Relaxed surfaces of WTiBC (Cmcm)

Miller indices refer to the conventional cell with roughly a = 3.1 Å, b = 17.7 Å, c = 3.0 Å. A slab's termination, or an adsorbate's site, needn't be the most stable one. Unless it was free, the lattice is the bulk crystal's, which may come from another functional.

A (010) slab (4 B, 4 C, 4 Ti and 4 W atoms), relaxed in r2SCAN:
16
Lattice="3.0884 0 0 0 3.0986 0 0 0 31.0224" pbc="T T F"
B 0.772 0 7.778
W 2.316 1.549 8.093
C 2.316 1.549 10.068
Ti 0.772 0 10.176
C 0.772 0 12.234
Ti 2.316 1.549 12.203
W 0.772 0 14.277
B 2.316 1.549 14.972
B 0.772 1.549 16.051
W 2.316 0 16.746
C 2.316 0 18.789
Ti 0.772 1.549 18.819
Ti 2.316 0 20.846
C 0.772 1.549 20.954
W 0.772 1.549 22.929
B 2.316 0 23.244

A (111) slab (10 B, 10 C, 10 Ti and 10 W atoms), relaxed in r2SCAN:
40
Lattice="4.3748 0 0 -1.0973 8.7508 0 0 0 24.3709" pbc="T T F"
B 3.819 0.223 7.399
W 1.626 0.857 7.588
C 1.645 2.872 7.629
Ti 3.845 2.932 7.794
C -0.529 5.045 7.897
Ti 1.654 4.961 8.045
B 1.696 7.664 8.105
W -0.514 7.048 8.285
W 3.825 0.61 9.648
B 0.56 8.73 9.586
Ti 1.655 2.629 9.92
C 3.84 2.653 9.885
C 1.667 4.724 10.125
Ti -0.524 4.706 10.166
W 1.66 6.797 10.372
B -0.519 7.46 10.479
B 2.752 8.398 11.728
W 1.658 0.329 11.799
C 1.664 2.375 12.071
Ti 3.85 2.402 12.079
Ti 1.665 4.435 12.292
C -0.524 4.462 12.3
W -0.517 6.508 12.572
B 1.666 7.19 12.643
B 0.562 8.128 13.892
W 3.855 0.04 13.999
Ti 1.664 2.131 14.205
C 3.848 2.113 14.246
Ti -0.514 4.208 14.451
C 1.675 4.184 14.486
W 1.691 6.227 14.723
B -0.517 6.858 14.785
W 0.557 8.54 16.086
Ti 3.862 1.876 16.326
B 2.722 7.924 16.266
C 1.67 1.792 16.474
Ti 1.671 3.905 16.577
C 3.87 3.965 16.742
W -0.485 5.98 16.783
B 1.696 6.614 16.972

A (101) slab (20 B, 20 C, 20 Ti and 20 W atoms), relaxed in r2SCAN:
80
Lattice="4.3748 0 0 0 17.3644 0 0 0 24.5833" pbc="T T F"
C 1.664 11.938 7.332
C 3.851 14.108 7.332
B 3.852 9.295 7.403
B 1.665 16.752 7.403
W 1.673 9.935 7.519
Ti 3.843 12.002 7.493
Ti 1.655 14.045 7.493
W 3.861 16.112 7.519
B 2.683 0.615 8.25
C 0.52 3.243 8.339
C 2.707 5.44 8.339
B 0.496 8.067 8.25
W 0.517 1.208 8.503
Ti 2.706 3.318 8.491
Ti 0.518 5.364 8.491
W 2.704 7.474 8.503
B 1.638 9.298 9.606
W 3.847 9.933 9.595
Ti 1.656 11.965 9.64
C 3.842 11.986 9.599
C 1.655 14.06 9.599
Ti 3.844 14.081 9.64
W 1.659 16.113 9.595
B 3.825 16.749 9.606
B 0.522 0.539 10.633
W 2.718 1.208 10.601
Ti 0.511 3.312 10.629
C 2.697 3.295 10.588
C 0.51 5.387 10.588
Ti 2.698 5.371 10.629
W 0.531 7.474 10.601
B 2.709 8.143 10.633
B 3.824 9.224 11.769
W 1.644 9.912 11.76
C 1.646 11.975 11.806
Ti 3.832 12 11.807
Ti 1.644 14.047 11.807
C 3.834 14.072 11.806
W 3.831 16.135 11.76
B 1.637 16.822 11.769
B 2.709 0.542 12.815
W 0.515 1.23 12.823
C 0.512 3.292 12.778
Ti 2.702 3.318 12.777
Ti 0.514 5.364 12.777
C 2.7 5.39 12.778
W 2.703 7.453 12.823
B 0.522 8.14 12.815
B 1.637 9.222 13.951
W 3.815 9.89 13.982
Ti 1.648 11.994 13.954
C 3.836 11.977 13.996
C 1.649 14.069 13.996
Ti 3.835 14.053 13.954
W 1.628 16.156 13.982
B 3.824 16.825 13.951
Ti 0.502 3.283 14.944
Ti 2.69 5.399 14.944
B 0.521 0.616 14.978
W 2.687 1.251 14.988
C 2.691 3.304 14.984
C 0.504 5.378 14.984
W 0.499 7.431 14.988
B 2.708 8.066 14.978
W 1.642 9.89 16.08
Ti 3.828 12 16.092
Ti 1.64 14.046 16.092
W 3.829 16.156 16.08
C 1.639 11.925 16.244
C 3.826 14.122 16.244
B 3.85 9.297 16.333
B 1.663 16.749 16.333
W 0.485 1.252 17.064
Ti 2.691 3.32 17.091
Ti 0.503 5.362 17.091
W 2.673 7.43 17.064
B 2.681 0.613 17.18
B 0.494 8.069 17.18
C 0.495 3.256 17.251
C 2.682 5.426 17.251
